Relaxed structures from a DFT study of interstitial H near the interface of Si3N4 on the polar faces of Al0.25Ga0.75N

They can include metastable forms and reference structures, such as a clean host or a free molecule. Learned potentials proposed many of the starting structures, and made any amorphous part.

A periodic cell (Al20Ga55H22N146Si50, charge +1), relaxed in r2SCAN:
293
Lattice="11.4786 0 0 -0.4415 11.4701 0 -0.3003 -0.2072 23.7841" pbc="T T T"
H 7.268 10.315 0.019
N 10.196 1.2 0.472
N 0.042 6.631 0.54
N 9.174 4.407 0.68
N 6.99 1.98 0.782
N 3.831 2.715 0.833
N 0.749 3.521 0.837
N 6.09 5.027 0.767
N 2.126 8.898 0.833
N 10.562 9.68 0.815
N 4.303 11.081 0.776
N 1.635 0.417 0.943
N 3.101 5.805 0.946
N 8.303 7.37 0.918
N 5.244 8.043 0.906
N 7.467 10.422 1.003
Ga 8.742 2.496 1.233
Al 0.403 1.678 1.348
Ga 10.14 7.857 1.324
Al 9.249 10.968 1.303
Ga 6.535 0.278 1.417
Ga 3.359 0.894 1.431
Ga 5.687 3.188 1.39
Ga 10.952 4.872 1.394
Ga 7.835 5.57 1.441
Al 4.764 6.27 1.442
Ga 1.792 7.05 1.365
Al 0.839 10.187 1.403
Ga 2.578 4.096 1.45
Ga 6.987 8.632 1.537
Ga 3.901 9.331 1.487
N 8.791 2.512 3.248
N 9.227 10.936 3.226
N 0.357 1.753 3.267
N 10.966 4.844 3.308
N 10.103 7.841 3.289
N 0.861 10.075 3.317
N 6.527 0.205 3.368
N 3.491 0.953 3.38
N 5.662 3.319 3.352
N 2.576 4.054 3.401
N 7.826 5.545 3.368
N 4.825 6.328 3.367
N 1.736 7.112 3.367
N 3.897 9.32 3.415
N 6.949 8.611 3.45
Ga 1.684 0.444 3.906
Ga 10.098 1.239 3.932
Ga 6.998 2.012 3.919
Ga 9.205 4.281 3.937
Al 3.042 5.827 3.911
Ga 10.548 9.649 3.916
Ga 3.902 2.752 3.977
Ga 0.806 3.515 3.956
Al 6.085 5.054 3.962
Ga -0.03 6.607 3.979
Ga 8.333 7.341 3.967
Al 5.214 8.077 4.003
Al 2.137 8.855 3.986
Ga 7.456 10.435 3.957
Ga 4.343 11.142 4.024
N 3 5.841 5.843
N 1.694 0.458 5.886
N 10.098 1.222 5.89
N 6.989 1.956 5.898
N 3.895 2.748 5.925
N 0.777 3.54 5.916
N 9.257 4.293 5.895
N 6.103 5.039 5.852
N -0.026 6.554 5.936
N 8.337 7.355 5.917
N 5.189 8.128 5.888
N 2.165 8.851 5.893
N 10.538 9.651 5.875
N 7.423 10.454 5.917
N 4.369 11.128 5.981
Al 6.546 0.213 6.519
Ga 0.387 1.734 6.547
Ga 8.763 2.492 6.5
Ga 5.667 3.253 6.52
Ga 2.571 4.049 6.51
Al 10.987 4.798 6.509
Ga 7.872 5.54 6.461
Ga 4.772 6.318 6.503
Al 1.725 7.094 6.48
Ga 10.127 7.872 6.507
Ga 6.97 8.646 6.481
Al 3.892 9.367 6.514
Ga 0.835 10.145 6.535
Ga 9.212 10.912 6.531
Ga 3.453 0.962 6.551
N 6.537 0.214 8.431
N 10.997 4.789 8.413
N 7.825 5.525 8.415
N 1.731 7.095 8.376
N 6.947 8.615 8.443
N 3.923 9.33 8.409
N 3.424 1.001 8.521
N 0.418 1.696 8.525
N 8.761 2.495 8.45
N 5.631 3.282 8.486
N 2.613 4.005 8.478
N 4.828 6.316 8.47
N 10.11 7.902 8.463
N 0.85 10.19 8.517
N 9.211 10.906 8.493
Ga 8.312 7.314 8.879
Ga 9.212 4.298 9.007
Al 6.098 5.028 9.028
Ga -0.029 6.598 9.012
Al 5.216 8.089 9.016
Ga 10.092 1.229 9.101
Ga 6.981 1.999 9.079
Al 3.899 2.755 9.093
Ga 0.847 3.511 9.121
Ga 3.022 5.81 9.08
Ga 2.156 8.856 9.105
Ga 7.422 10.411 9.066
Ga 4.307 11.136 9.057
Al 1.722 0.454 9.161
Ga 10.571 9.695 9.172
H 8.564 8.499 10.579
N 9.195 4.346 10.939
N 6.137 5.028 10.929
N 0.015 6.631 10.943
N 8.398 7.528 10.876
N 5.182 8.089 10.913
N 10.068 1.299 11.048
N 3.91 2.774 10.997
N 2.973 5.836 11.032
N 7.43 10.403 11.047
N 4.266 11.054 11.002
N 1.694 0.461 11.09
N 7.044 1.994 11.055
N 0.82 3.493 11.127
N 2.173 8.809 11.078
N 10.564 9.76 11.21
Ga 10.986 4.863 11.528
Ga 6.463 0.187 11.587
Al 8.791 2.586 11.569
Ga 5.67 3.231 11.632
Ga 7.842 5.57 11.594
Ga 4.771 6.273 11.564
Ga 6.853 8.657 11.641
Al 3.906 9.283 11.611
Ga 3.481 0.978 11.708
Al 0.355 1.706 11.652
Al 1.697 7.067 11.682
Ga 10.249 7.905 11.67
Ga 2.605 4.054 11.785
Ga 9.132 11.04 11.778
Ga 0.96 10.137 11.875
H 0.223 1.5 13.226
H 3.734 1.133 13.286
N 6.1 0.006 13.416
N 8.945 2.961 13.372
N 10.81 5.207 13.45
N 8.11 5.8 13.453
N 5.018 6.104 13.454
N 10.016 7.828 13.523
N 6.972 8.275 13.468
N 1.402 7.157 13.55
N 4.061 8.695 13.559
N 5.575 3.147 13.717
N 2.949 4.281 13.656
N 9.026 0.002 13.799
N 1.576 9.839 13.814
H 6.547 3.391 13.945
H -0.005 4.534 13.875
Si 9.168 4.577 13.924
Si 8.409 7.437 14.014
H 4.269 9.626 13.96
Si -0.191 6.836 14.144
Si 5.476 7.609 14.068
Si 4.551 4.652 14.217
H 0.443 2.65 14.299
Si 2.385 8.353 14.326
Si 5.595 1.34 14.445
H 9.328 10.987 14.361
Si 6.959 11.194 14.49
Si 8.838 1.736 14.56
N 0.546 3.397 14.998
N 7.259 1.396 15.133
Si 2.171 3.901 15.123
Si 0.891 10.613 15.109
N 1.52 0.814 15.372
N 10.664 10.655 15.528
N 9.199 4.338 15.589
N 3.372 2.74 15.702
N 8.464 7.858 15.714
N 4.656 0.463 15.764
N 10.091 1.846 15.761
N 5.686 7.656 15.768
N 6.588 10.179 15.785
N 4.709 4.838 15.943
N -0.38 6.79 15.88
Si 10.611 3.466 16.027
N 2.805 8.05 16.009
Si -0.106 0.815 16.138
Si 3.019 1.181 16.142
H 9.034 5.122 16.208
N 1.948 5.256 16.247
Si 7.035 8.593 16.305
N 1.278 10.026 16.745
Si 4.538 3.346 16.841
Si 9.806 7.587 16.76
Si 4.366 7.932 16.762
Si 5.267 10.868 16.783
H 6.429 2.073 16.931
Si 0.501 5.748 17.019
Si 3.442 5.396 17.057
Si -0.373 10.204 17.152
N 4.24 9.581 17.387
N 11.067 4.211 17.469
Si 2.502 9.172 17.458
N 5.695 2.367 17.581
H 6.81 6.048 17.694
N 2.591 1.355 17.788
N 10.297 8.92 17.794
N -0.152 0.322 17.858
N 9.396 6.434 17.945
N 6.851 0.123 18.031
N 4.051 6.702 17.956
N 7.083 8.77 18.012
N 3.49 4.005 18.052
H 2.039 0.616 18.197
N 0.605 6.747 18.447
H 8.731 2.141 18.524
Si 7.925 5.993 18.654
Si 7.37 10.364 18.741
Si 2.668 2.734 18.795
Si 10.057 3.886 18.914
Si 5.911 1.28 19.014
N 9.639 2.207 18.979
N 8.352 4.429 19.198
Si 10.566 6.511 19.232
N 2.103 8.852 19.19
Si 10.358 0.687 19.28
N 8.977 10.673 19.361
Si 10.108 9.298 19.502
Si 6.5 8.127 19.579
Si 4.273 6.279 19.682
N 4.976 -0.063 19.811
N 1.295 3.029 19.823
Si 1.604 7.27 19.8
N 10.928 4.976 19.935
N 3.813 2.303 19.976
N 5.423 4.905 20.019
N 2.563 5.861 20.132
N 7.497 6.863 20.105
N 4.891 7.926 20.127
N 6.399 2.478 20.233
N 9.898 7.772 20.173
N 6.638 9.756 20.177
Si 7.109 4.046 20.298
N 2.139 0.322 20.362
Si 1.715 10.067 20.438
Si 1.125 4.654 20.473
N -0.03 9.891 20.455
Si 4.893 3.372 20.613
Si 3.772 0.743 20.652
Si 4.779 9.738 20.661
Si 1.124 1.597 20.909
N 10.985 0.937 20.997
H -0.391 10.705 20.971
Si 8.694 7.376 21.328
N 0.704 7.371 21.418
H 0.163 8.235 21.378
N 3.135 9.879 21.532
Si 7.259 10.097 21.776
N 8.364 0.286 22.012
N 7.346 4.324 22.036
N 0.774 4.83 22.186
N 9.546 6.031 22.218
N 8.206 8.75 22.18
H 7.558 0.835 22.336
N 4.069 0.944 22.331
N 4.505 3.65 22.269
N 5.528 10.149 22.264
Si 9.804 1.259 22.371
N 1.665 2.297 22.395
N 10.106 3.038 22.377
H 5.468 6.145 22.395
Si -0.163 6.243 22.502
Si 8.956 4.407 22.688
Si 5.762 4.754 22.796
Si 4.047 10.83 22.81
Si 3.42 2.415 22.896
Si 0.368 3.351 22.896
H 1.902 8.671 23.595
H 10.208 9.448 23.574
H 7.944 7.321 23.691
H 4.975 7.895 23.669

A periodic cell (Al20Ga55H22N146Si50, charge +1), relaxed in r2SCAN:
293
Lattice="11.4786 0 0 -0.4415 11.4701 0 -0.3003 -0.2072 23.7841" pbc="T T T"
H 7.266 10.319 0.017
N 10.193 1.201 0.472
N 0.038 6.632 0.541
N 9.172 4.408 0.68
N 6.986 1.982 0.778
N 3.827 2.716 0.832
N 0.745 3.522 0.838
N 6.085 5.029 0.765
N 2.119 8.9 0.836
N 10.557 9.681 0.816
N 4.299 11.081 0.774
N 1.63 0.418 0.946
N 3.094 5.807 0.945
N 8.299 7.371 0.917
N 5.238 8.044 0.904
N 7.463 10.424 1.002
Ga 8.738 2.498 1.234
Ga 10.135 7.858 1.326
Al 9.245 10.969 1.305
Ga 6.531 0.28 1.415
Ga 3.354 0.895 1.431
Al 0.399 1.68 1.351
Ga 5.683 3.189 1.389
Ga 10.949 4.874 1.396
Ga 7.831 5.572 1.44
Al 4.758 6.271 1.441
Ga 1.786 7.051 1.37
Al 0.833 10.189 1.407
Ga 2.573 4.098 1.451
Ga 6.981 8.633 1.536
Ga 3.895 9.332 1.486
N 8.785 2.515 3.246
N 9.223 10.939 3.227
N 0.352 1.758 3.27
N 5.655 3.32 3.349
N 10.96 4.849 3.31
N 10.096 7.844 3.291
N 0.853 10.078 3.321
N 6.521 0.208 3.364
N 3.484 0.955 3.38
N 2.569 4.058 3.401
N 7.819 5.547 3.366
N 4.816 6.331 3.364
N 1.728 7.115 3.371
N 6.941 8.615 3.448
N 3.889 9.323 3.414
Ga 1.677 0.447 3.908
Ga 10.092 1.243 3.933
Ga 6.992 2.015 3.918
Ga 9.199 4.285 3.938
Al 3.034 5.831 3.914
Ga 10.54 9.65 3.922
Ga 3.895 2.755 3.975
Ga 0.798 3.521 3.959
Al 6.077 5.056 3.957
Ga -0.04 6.612 3.986
Ga 8.326 7.344 3.967
Al 5.206 8.08 3.999
Al 2.13 8.859 3.989
Ga 7.451 10.439 3.953
Ga 4.338 11.145 4.022
N 6.09 5.04 5.844
N 2.989 5.848 5.847
N 1.686 0.463 5.889
N 10.092 1.229 5.892
N 6.983 1.96 5.894
N 3.885 2.752 5.921
N 0.766 3.55 5.921
N 9.251 4.298 5.893
N -0.04 6.564 5.947
N 8.325 7.359 5.914
N 5.178 8.131 5.882
N 2.156 8.856 5.896
N 10.529 9.652 5.883
N 7.419 10.462 5.91
N 4.365 11.131 5.979
Al 6.542 0.217 6.518
Ga 3.449 0.965 6.547
Ga 0.379 1.743 6.548
Ga 8.756 2.5 6.501
Ga 5.66 3.255 6.516
Ga 2.563 4.053 6.51
Al 10.975 4.807 6.519
Ga 7.86 5.541 6.46
Ga 4.766 6.321 6.501
Al 1.714 7.1 6.485
Ga 10.104 7.876 6.523
Ga 6.959 8.655 6.47
Al 3.885 9.37 6.512
Ga 0.826 10.149 6.539
Ga 9.205 10.92 6.531
N 6.537 0.216 8.428
N 10.983 4.808 8.428
N 7.804 5.526 8.396
N 1.716 7.104 8.385
N 6.921 8.642 8.42
N 3.914 9.334 8.408
N 3.42 1.002 8.514
N 0.413 1.71 8.527
N 8.754 2.505 8.45
N 5.621 3.274 8.477
N 2.604 4.011 8.478
N 4.821 6.318 8.468
N 10.073 7.911 8.493
N 0.838 10.195 8.525
N 9.21 10.919 8.494
Ga 8.253 7.341 8.898
Ga 9.188 4.314 9.016
Al 6.087 5.018 9.028
Ga -0.05 6.621 9.018
Al 5.21 8.094 9.013
Ga 10.085 1.243 9.101
Ga 6.976 1.999 9.079
Al 3.89 2.756 9.086
Ga 0.837 3.527 9.124
Ga 3.018 5.815 9.073
Ga 2.152 8.867 9.103
Ga 7.426 10.412 9.069
Ga 4.309 11.14 9.051
Al 1.718 0.466 9.151
Ga 10.551 9.7 9.171
N 8.14 7.268 10.823
N 9.188 4.328 10.948
N 6.086 4.964 10.928
N 5.22 8.087 10.907
N 10.073 1.312 11.049
N 3.893 2.768 10.99
N 2.98 5.835 11.027
N 0.011 6.676 10.965
H 9.135 7.231 11.009
N 7.452 10.409 11.041
N 4.274 11.054 10.997
N 1.714 0.501 11.08
N 7.043 1.98 11.057
N 0.81 3.522 11.13
N 2.192 8.818 11.085
N 10.613 9.858 11.222
Ga 10.959 4.882 11.537
Ga 4.789 6.27 11.55
Ga 6.474 0.17 11.586
Al 0.355 1.73 11.648
Al 8.788 2.585 11.572
Ga 5.652 3.204 11.629
Ga 7.779 5.522 11.605
Ga 6.966 8.625 11.573
Al 3.949 9.276 11.6
Ga 3.502 0.99 11.702
Al 1.738 7.062 11.68
Ga 2.604 4.056 11.783
Ga 10.592 8.12 11.845
Ga 9.122 11.07 11.784
Ga 1.055 10.217 11.88
H 0.238 1.502 13.222
H 3.733 1.124 13.283
N 6.102 0.003 13.417
N 8.945 2.95 13.381
N 5.023 6.108 13.445
N 6.992 8.279 13.441
N 10.808 5.197 13.463
N 8.098 5.776 13.483
N 1.388 7.177 13.542
N 4.071 8.698 13.549
N 10.023 7.814 13.554
N 5.573 3.138 13.718
N 2.95 4.289 13.655
N 9.031 -0.001 13.802
N 1.595 9.854 13.813
H 6.547 3.384 13.932
H -0.009 4.511 13.875
Si 9.158 4.563 13.942
H 4.281 9.632 13.943
Si 8.395 7.414 14.011
Si 5.495 7.617 14.044
Si 4.557 4.656 14.211
Si -0.184 6.799 14.175
H 0.451 2.641 14.306
Si 2.4 8.362 14.321
Si 5.603 1.338 14.448
H 9.332 10.981 14.362
Si 6.962 11.186 14.488
Si 8.841 1.729 14.568
N 0.553 3.39 15.003
N 7.263 1.387 15.138
Si 2.177 3.898 15.123
Si 0.9 10.612 15.114
N 1.524 0.811 15.377
N 10.673 10.646 15.528
N 9.208 4.321 15.606
N 3.377 2.738 15.7
N 8.469 7.847 15.713
N 4.66 0.461 15.765
N 10.098 1.836 15.766
N 5.694 7.657 15.75
N 6.596 10.175 15.786
N 4.712 4.838 15.939
N -0.376 6.774 15.897
Si 10.621 3.454 16.037
N 2.813 8.047 15.998
Si -0.102 0.805 16.143
Si 3.025 1.18 16.144
H 9.037 5.105 16.223
N 1.951 5.254 16.246
Si 7.041 8.588 16.302
Si 4.376 7.928 16.749
N 1.285 10.015 16.745
Si 4.543 3.346 16.838
Si 9.805 7.577 16.766
Si 5.273 10.864 16.782
H 6.433 2.071 16.931
Si 0.508 5.733 17.034
Si 3.447 5.395 17.053
Si -0.367 10.193 17.153
N 4.247 9.574 17.382
N 11.078 4.199 17.479
Si 2.511 9.165 17.459
N 5.699 2.367 17.58
H 6.814 6.04 17.694
N 2.593 1.355 17.787
N 10.3 8.911 17.795
N -0.146 0.31 17.861
N 9.399 6.425 17.95
N 4.056 6.703 17.95
N 6.853 0.12 18.031
N 3.493 4.004 18.049
N 7.086 8.765 18.01
H 2.039 0.617 18.196
H 8.736 2.134 18.522
N 0.608 6.741 18.455
Si 7.926 5.985 18.657
Si 7.372 10.36 18.739
Si 2.672 2.734 18.794
Si 10.06 3.878 18.921
Si 5.912 1.277 19.014
N 9.642 2.199 18.979
N 8.355 4.422 19.202
Si 10.567 6.506 19.238
N 2.107 8.848 19.19
Si 10.361 0.68 19.282
N 8.979 10.667 19.361
Si 10.11 9.293 19.503
Si 6.502 8.123 19.578
Si 4.276 6.276 19.679
N 4.976 -0.066 19.808
N 1.299 3.027 19.824
Si 1.608 7.267 19.805
N 10.93 4.971 19.94
N 3.817 2.3 19.973
N 5.425 4.902 20.016
N 2.568 5.859 20.133
N 7.498 6.86 20.105
N 4.892 7.923 20.125
N 6.4 2.474 20.234
N 9.899 7.768 20.176
N 6.639 9.753 20.175
Si 7.11 4.041 20.3
N 2.14 0.32 20.361
Si 1.717 10.065 20.436
Si 1.128 4.651 20.476
N -0.028 9.887 20.452
Si 4.894 3.37 20.613
Si 3.773 0.741 20.65
Si 4.78 9.736 20.659
Si 1.125 1.595 20.91
N 10.986 0.934 20.998
H -0.388 10.7 20.97
Si 8.694 7.373 21.329
N 0.706 7.369 21.42
H 0.165 8.233 21.379
N 3.136 9.878 21.53
Si 7.259 10.094 21.775
N 8.364 0.284 22.011
N 7.345 4.322 22.037
N 0.775 4.829 22.189
N 9.546 6.029 22.219
N 8.206 8.747 22.179
H 7.559 0.832 22.337
N 4.069 0.944 22.329
N 4.503 3.65 22.267
N 5.528 10.148 22.262
Si 9.803 1.257 22.373
N 1.663 2.295 22.396
N 10.105 3.036 22.377
H 5.468 6.144 22.392
Si -0.163 6.242 22.505
Si 8.955 4.405 22.689
Si 5.76 4.754 22.795
Si 4.046 10.829 22.809
Si 3.419 2.414 22.896
Si 0.366 3.349 22.898
H 1.892 8.671 23.598
H 10.204 9.449 23.576
H 7.941 7.324 23.69
H 4.969 7.897 23.667

A periodic cell (Al20Ga55H22N146Si50, charge +1), relaxed in r2SCAN:
293
Lattice="11.4786 0 0 -0.4415 11.4701 0 -0.3003 -0.2072 23.7841" pbc="T T T"
H 7.264 10.323 0.017
N 10.195 1.204 0.473
N 0.041 6.634 0.539
N 9.173 4.41 0.68
N 6.989 1.984 0.783
N 3.831 2.718 0.833
N 0.748 3.524 0.838
N 6.088 5.03 0.766
N 2.124 8.902 0.834
N 10.56 9.684 0.813
N 4.302 11.083 0.775
N 1.634 0.42 0.943
N 3.1 5.808 0.946
N 8.301 7.373 0.916
N 5.241 8.046 0.904
N 7.465 10.426 1.001
Ga 8.741 2.501 1.235
Al 0.402 1.681 1.348
Ga 10.138 7.861 1.321
Al 9.247 10.971 1.303
Ga 6.533 0.281 1.417
Ga 3.358 0.897 1.431
Ga 5.686 3.192 1.391
Ga 2.577 4.1 1.45
Ga 10.95 4.876 1.395
Ga 7.833 5.574 1.44
Al 4.762 6.273 1.442
Ga 1.79 7.053 1.366
Al 0.837 10.191 1.403
Ga 6.984 8.636 1.534
Ga 3.9 9.334 1.488
N 9.225 10.94 3.225
N 0.355 1.757 3.266
N 8.788 2.518 3.251
N 10.963 4.849 3.31
N 10.1 7.846 3.285
N 0.858 10.079 3.318
N 6.524 0.208 3.367
N 3.488 0.957 3.38
N 5.658 3.324 3.353
N 2.574 4.059 3.401
N 7.823 5.55 3.367
N 4.823 6.333 3.368
N 1.734 7.116 3.367
N 6.945 8.617 3.446
N 3.895 9.323 3.416
Ga 1.681 0.448 3.908
Ga 10.096 1.243 3.929
Ga 6.993 2.016 3.917
Ga 9.2 4.289 3.941
Al 3.04 5.832 3.911
Ga 10.545 9.652 3.918
Ga 3.9 2.756 3.978
Ga 0.804 3.519 3.954
Al 6.083 5.059 3.963
Ga -0.034 6.615 3.978
Ga 8.331 7.349 3.963
Al 5.214 8.082 4.005
Al 2.135 8.86 3.987
Ga 7.453 10.438 3.957
Ga 4.341 11.146 4.024
N 2.996 5.847 5.845
N 1.69 0.463 5.888
N 10.096 1.227 5.888
N 6.981 1.958 5.895
N 3.893 2.752 5.926
N 0.775 3.544 5.914
N 9.249 4.303 5.903
N 6.1 5.045 5.854
N -0.031 6.565 5.934
N 8.334 7.366 5.906
N 5.189 8.131 5.89
N 2.162 8.857 5.893
N 10.534 9.654 5.875
N 7.42 10.458 5.916
N 4.365 11.131 5.981
Al 6.543 0.214 6.519
Ga 0.382 1.74 6.547
Ga 8.755 2.491 6.488
Ga 5.665 3.259 6.52
Ga 2.569 4.054 6.507
Al 10.989 4.809 6.497
Ga 7.864 5.567 6.466
Ga 4.769 6.323 6.506
Al 1.721 7.101 6.479
Ga 10.113 7.878 6.518
Ga 6.973 8.648 6.491
Al 3.89 9.369 6.514
Ga 0.83 10.148 6.537
Ga 9.209 10.916 6.528
Ga 3.45 0.965 6.552
N 6.534 0.216 8.43
N 8.75 2.502 8.441
N 10.995 4.8 8.401
N 7.813 5.568 8.421
N 1.726 7.1 8.375
N 6.944 8.627 8.445
N 3.921 9.33 8.408
N 3.418 1.003 8.522
N 0.41 1.705 8.531
N 5.629 3.285 8.488
N 2.611 4.01 8.477
N 4.826 6.315 8.476
N 10.104 7.913 8.47
N 0.844 10.194 8.518
N 9.209 10.914 8.488
Ga 9.182 4.333 8.905
Al 6.1 5.03 9.033
Ga -0.036 6.611 9.009
Ga 8.314 7.369 8.996
Al 5.219 8.092 9.018
Ga 10.08 1.228 9.094
Ga 6.972 1.996 9.076
Al 3.895 2.756 9.092
Ga 0.849 3.522 9.112
Ga 3.018 5.817 9.077
Ga 2.154 8.864 9.102
Ga 7.425 10.411 9.071
Ga 4.304 11.135 9.054
Al 1.715 0.455 9.162
Ga 10.561 9.697 9.179
H 10.057 3.454 10.628
N 9.349 4.167 10.876
N 6.142 4.982 10.94
N -0.001 6.674 10.941
N 8.352 7.364 10.915
N 5.214 8.082 10.911
N 3.898 2.764 10.996
N 2.962 5.84 11.032
N 7.433 10.409 11.041
N 4.256 11.045 10.999
N 1.682 0.455 11.092
N 10.054 1.292 11.057
N 7.007 1.961 11.059
N 0.819 3.5 11.133
N 2.184 8.816 11.074
N 10.56 9.756 11.206
Ga 6.448 0.144 11.591
Al 8.708 2.478 11.641
Ga 5.651 3.21 11.645
Ga 11.081 4.942 11.59
Ga 4.764 6.278 11.553
Ga 10.107 7.912 11.606
Ga 6.979 8.609 11.556
Al 3.929 9.269 11.604
Ga 3.471 0.964 11.709
Al 0.353 1.698 11.662
Ga 7.729 5.727 11.654
Al 1.689 7.094 11.676
Ga 2.615 4.052 11.785
Ga 9.135 11.01 11.762
Ga 0.949 10.12 11.874
H 0.215 1.506 13.235
H 3.719 1.124 13.283
N 6.095 0.007 13.424
N 8.925 2.944 13.396
N 5.027 6.103 13.442
N 6.986 8.265 13.437
N 10.804 5.206 13.475
N 8.096 5.766 13.494
N 1.398 7.157 13.546
N 10 7.82 13.495
N 4.063 8.691 13.551
N 5.573 3.139 13.723
N 2.952 4.284 13.656
N 9.022 -0.001 13.807
N 1.576 9.835 13.813
H 6.545 3.385 13.945
H -0.011 4.537 13.915
Si 9.16 4.557 13.944
H 4.268 9.625 13.948
Si 8.409 7.435 14.019
Si 5.489 7.617 14.045
Si -0.202 6.858 14.135
Si 4.555 4.656 14.215
H 0.448 2.645 14.304
Si 2.387 8.35 14.321
H 9.325 10.976 14.36
Si 5.596 1.336 14.457
Si 6.956 11.183 14.49
Si 8.835 1.719 14.589
N 0.551 3.396 14.999
N 7.255 1.384 15.149
Si 2.175 3.901 15.123
Si 0.895 10.607 15.11
N 1.521 0.81 15.373
N 10.668 10.647 15.533
N 9.209 4.323 15.607
N 3.373 2.738 15.702
N 8.465 7.858 15.717
N 4.654 0.461 15.77
N 10.099 1.84 15.772
N 5.689 7.654 15.752
N 6.587 10.173 15.787
N 4.709 4.838 15.941
N -0.381 6.8 15.875
Si 10.623 3.458 16.04
N 2.808 8.047 16.004
Si -0.1 0.805 16.144
Si 3.019 1.179 16.145
H 9.048 5.113 16.218
N 1.95 5.258 16.243
Si 7.033 8.588 16.305
N 1.285 10.022 16.747
Si 4.539 3.346 16.841
Si 9.807 7.588 16.762
Si 4.37 7.929 16.75
Si 5.268 10.864 16.785
H 6.429 2.072 16.932
Si 0.504 5.755 17.014
Si 3.443 5.397 17.055
Si -0.366 10.198 17.156
N 4.244 9.575 17.385
N 11.079 4.213 17.474
Si 2.508 9.167 17.458
N 5.696 2.368 17.581
H 6.814 6.044 17.693
N 2.589 1.357 17.789
N 10.298 8.919 17.798
N -0.145 0.316 17.863
N 9.399 6.432 17.944
N 6.851 0.122 18.031
N 3.49 4.006 18.05
N 4.055 6.703 17.952
N 7.083 8.767 18.012
H 2.037 0.619 18.2
N 0.607 6.75 18.445
H 8.732 2.144 18.537
Si 7.928 5.991 18.654
Si 7.37 10.362 18.74
Si 2.669 2.735 18.795
Si 10.062 3.887 18.917
Si 5.911 1.279 19.014
N 9.646 2.207 18.977
N 8.356 4.428 19.2
Si 10.569 6.513 19.232
N 2.106 8.852 19.191
Si 10.36 0.685 19.281
N 8.977 10.673 19.362
Si 10.108 9.298 19.505
Si 6.5 8.125 19.579
Si 4.275 6.279 19.68
N 4.976 -0.063 19.81
N 1.297 3.03 19.825
Si 1.606 7.27 19.8
N 10.931 4.98 19.937
N 3.815 2.303 19.975
N 5.425 4.904 20.017
N 2.565 5.861 20.13
N 7.498 6.862 20.104
N 4.891 7.925 20.127
N 6.401 2.478 20.233
N 9.899 7.771 20.174
N 6.638 9.755 20.176
Si 7.11 4.046 20.298
N 2.139 0.322 20.363
Si 1.716 10.067 20.438
Si 1.128 4.656 20.474
N -0.029 9.891 20.457
Si 4.894 3.372 20.613
Si 3.772 0.743 20.651
Si 4.779 9.738 20.661
Si 1.125 1.598 20.911
N 10.985 0.937 20.999
H -0.389 10.705 20.972
Si 8.694 7.375 21.327
N 0.706 7.371 21.417
H 0.165 8.236 21.377
N 3.136 9.88 21.532
Si 7.26 10.097 21.775
N 8.365 0.287 22.012
N 7.346 4.325 22.036
N 0.776 4.832 22.187
N 9.547 6.032 22.218
N 8.207 8.75 22.178
H 7.559 0.834 22.337
N 4.07 0.946 22.33
N 4.505 3.651 22.268
N 5.529 10.15 22.264
Si 9.803 1.26 22.372
N 1.665 2.298 22.397
N 10.106 3.039 22.377
H 5.467 6.146 22.393
Si -0.162 6.244 22.502
Si 8.956 4.408 22.689
Si 5.762 4.756 22.795
Si 4.047 10.831 22.81
Si 3.42 2.416 22.896
Si 0.368 3.352 22.897
H 1.9 8.675 23.596
H 10.207 9.454 23.573
H 7.942 7.324 23.689
H 4.971 7.898 23.667
